Relaxed surfaces of Sr2GaSbO6 (I4/m)

Miller indices refer to the conventional cell with roughly a = 5.5 Å, c = 7.9 Å. A slab's termination, or an adsorbate's site, needn't be the most stable one. Unless it was free, the lattice is the bulk crystal's, which may come from another functional.

A (001) slab (3 Ga, 18 O, 3 Sb and 6 Sr atoms), relaxed in r2SCAN with the first 10 atoms held:
30
Lattice="5.5355 0 0 0 5.5355 0 0 0 25.3615" pbc="T T F"
Ga 0 0 11.681
O 3.96 1.191 11.681
O 1.191 1.575 11.681
Sb 2.768 2.768 11.681
O 4.344 3.96 11.681
O 1.575 4.344 11.681
O 0 0 13.681
Sr 2.768 0 13.671
Sr 0 2.768 13.671
O 2.768 2.768 13.661
O 1.501 1.269 7.718
O 4.267 1.501 7.718
O 1.269 4.034 7.718
O 4.034 4.267 7.718
Sb 0 0 7.751
Ga 2.768 2.768 7.779
Sr 2.768 0 9.632
Sr 0 2.768 9.632
O 0 0 9.694
O 2.768 2.768 9.698
Sb 0 0 15.664
O 1.566 1.196 15.658
O 4.34 1.566 15.658
O 1.196 3.97 15.658
O 3.97 4.34 15.658
Ga 2.768 2.768 15.752
Sr 2.768 0 17.506
Sr 0 2.768 17.506
O 0 0 17.658
O 2.768 2.768 17.683

A (121) slab (5 Ga, 30 O, 5 Sb and 10 Sr atoms), relaxed in r2SCAN with the first 17 atoms held:
50
Lattice="5.5826 0 0 2.6505 9.2425 0 0 0 27.2164" pbc="T T F"
O 4.21 0.508 11.489
Ga 5.489 8.372 11.834
O 4.117 6.993 12.178
O 5.773 2.662 12.344
Sr 2.791 2.486 12.425
O 6.915 7.101 12.428
Sb 2.744 5.844 13.016
O 4.156 4.586 13.604
Sr 2.697 9.201 13.607
O 5.298 9.025 13.688
O 1.371 4.694 13.853
Ga 5.583 3.315 14.198
O 4.211 1.937 14.542
O 2.935 6.848 14.708
O 1.426 2.045 14.792
Sr 5.536 6.672 14.789
Sb 2.838 0.787 15.38
O 5.256 7.793 7.14
Sb 5.545 6.488 8.396
O 7.155 5.544 8.662
Sr 2.815 0.758 8.879
O 5.374 0.577 8.983
O 4.121 5.47 9.112
Ga 2.714 4.18 9.609
O 1.402 2.832 9.687
O 5.685 7.657 9.93
O 4.061 2.894 10.064
Sr 2.698 7.629 10.176
Sb 5.575 1.676 10.562
O 1.462 0.405 11.137
O 2.495 4.895 11.306
Sr 5.512 4.967 11.413
O 6.919 8.763 15.837
Sr 2.759 4.162 15.975
O 5.371 3.929 16.095
O 4.154 8.865 16.224
Ga 2.653 7.526 16.627
O 6.833 6.139 16.845
O 3.151 1.785 17.029
O 4.006 6.091 17.161
Sr 5.726 1.424 17.53
Sb 5.52 4.96 17.812
O 1.529 3.861 18.28
O 2.511 8.219 18.369
Sr 5.469 8.353 18.408
Ga 2.8 2.567 18.754
O 4.265 3.689 18.762
Sr 2.67 5.981 19.33
O 5.667 6.075 19.392
O 2.072 1.15 19.475

A (110) slab (3 Ga, 18 O, 3 Sb and 6 Sr atoms), relaxed in r2SCAN with the first 10 atoms held:
30
Lattice="5.5826 0 0 -0.0939 5.5818 0 0 0 25.458" pbc="T T F"
O 4.117 4.187 11.614
Ga 0 0 11.886
O 4.156 1.403 11.886
Sb 2.744 2.791 11.886
O 1.332 4.179 11.886
O 1.371 1.395 12.157
Sr 2.791 0 13.843
Sr -0.047 2.791 13.843
O 2.935 2.985 13.844
O 5.298 5.388 13.842
O 1.376 1.399 7.722
Sb 0.024 0.024 8.008
O 4.171 1.383 8.037
Ga 2.717 2.764 8.033
O 1.312 4.193 8.037
O 4.114 4.184 8.124
O 0.171 0.174 9.937
O 2.568 2.611 9.922
Sr 5.526 2.801 9.861
Sr 2.708 5.572 9.861
O 1.37 1.393 15.57
O 4.176 1.388 15.792
O 1.318 4.198 15.792
Sb 5.484 5.577 15.806
Ga 2.755 2.802 15.879
O 4.119 4.189 16.047
Sr 2.758 0.088 17.59
Sr 0.042 2.759 17.59
O 0.136 0.139 17.78
O 2.593 2.637 17.783

A (103) slab (5 Ga, 30 O, 5 Sb and 10 Sr atoms), relaxed in r2SCAN with the first 16 atoms held:
50
Lattice="5.5355 0 0 -2.7677 9.208 0 0 0 27.282" pbc="T T F"
Sb 2.768 5.937 11.888
O 1.191 4.862 12.403
Sr 0 0.085 12.486
O 2.768 0.09 12.495
O 3.96 4.516 12.569
Ga 0 3.442 13.084
O 1.575 2.367 13.599
Sr 0 6.798 13.682
O 2.768 6.793 13.673
O 4.344 2.021 13.765
Sb 2.768 0.946 14.281
O -1.577 9.078 14.796
O 0 4.306 14.888
Sr 2.768 4.302 14.879
O 1.193 8.732 14.962
Ga 2.768 7.658 15.477
O 2.468 5.49 7.449
O -0.059 0.622 7.798
Sr 2.724 0.591 7.862
Ga 2.808 4.096 8.418
O 4.415 3.221 8.753
Sr 2.707 7.467 8.761
O 1.664 2.682 8.881
O -0.03 7.596 8.907
Sb -0.013 1.699 9.415
Sr 0.044 5.202 9.961
O 3.919 0.726 10.076
O 2.761 5.052 10.144
O 1.186 0.346 10.256
Ga -0.028 8.396 10.613
O 0.034 2.628 11.237
O 1.591 7.358 11.228
Sr 2.742 2.557 11.258
O -1.171 6.987 11.439
Sr 0.011 1.869 15.918
O -1.227 6.58 16.026
O 2.799 1.738 16.099
O 1.582 6.277 16.228
Sb -0.005 5.15 16.773
Sr 0.034 8.416 17.162
O 3.855 4.145 17.273
O 1.213 3.685 17.383
O 2.8 8.589 17.359
Ga 2.766 2.644 17.735
O 4.383 1.762 18.444
O -0.001 6.184 18.415
Sr 2.761 6.165 18.492
O 1.823 1.214 18.728
Sb 0.096 0.464 18.971
O 2.646 8.285 20.159

A (211) slab (5 Ga, 30 O, 5 Sb and 10 Sr atoms), relaxed in r2SCAN with the first 20 atoms held:
50
Lattice="5.5826 0 0 -2.6505 9.2425 0 0 0 27.0567" pbc="T T F"
Ga 0 0 11.591
O 1.426 1.271 12.185
Sr 2.885 5.885 12.182
O -0.097 6.06 12.265
O 4.211 1.148 12.428
Sb 2.838 2.528 12.773
O 1.465 3.908 13.118
O 3.123 8.239 13.281
O 4.25 3.786 13.361
Sr 0.141 8.414 13.364
Ga 0.094 5.057 13.955
Sr 0.047 1.699 14.546
O 1.52 6.327 14.549
O 2.648 1.874 14.629
O -1.278 6.205 14.792
Sb 2.932 7.585 15.137
O 1.559 8.965 15.482
O 0.284 4.053 15.645
Sr 2.885 4.228 15.728
O -1.239 8.843 15.725
O 0.012 0.553 7.026
Sb 0.028 2.028 8.129
O 4.327 3.384 8.285
O 1.733 2.761 8.519
O 0.282 7.634 8.636
Sr 2.85 7.724 8.623
Ga 2.867 4.163 9.357
O -0.212 1.061 9.8
O -1.564 5.635 9.802
Sr 2.799 0.733 9.931
O 1.373 5.222 9.959
Sb 0.069 6.713 10.318
O -1.292 8.158 10.745
O 3.086 3.132 10.897
O 1.547 7.951 10.972
Sr 0.038 3.406 11.174
Ga 2.846 0.86 16.394
O 4.137 2.322 16.826
O 2.689 6.886 16.94
O 1.37 1.98 17.036
Sr 0.13 6.942 17.017
Sb 0.089 3.372 17.57
O -1.112 4.909 17.911
O 3.002 0.016 18.075
O 1.721 4.449 18.162
Sr -2.632 9.182 18.283
Ga 2.952 5.814 18.554
Sr 2.879 2.281 19.097
O -0.155 2.41 19.238
O 3.096 7.181 19.613
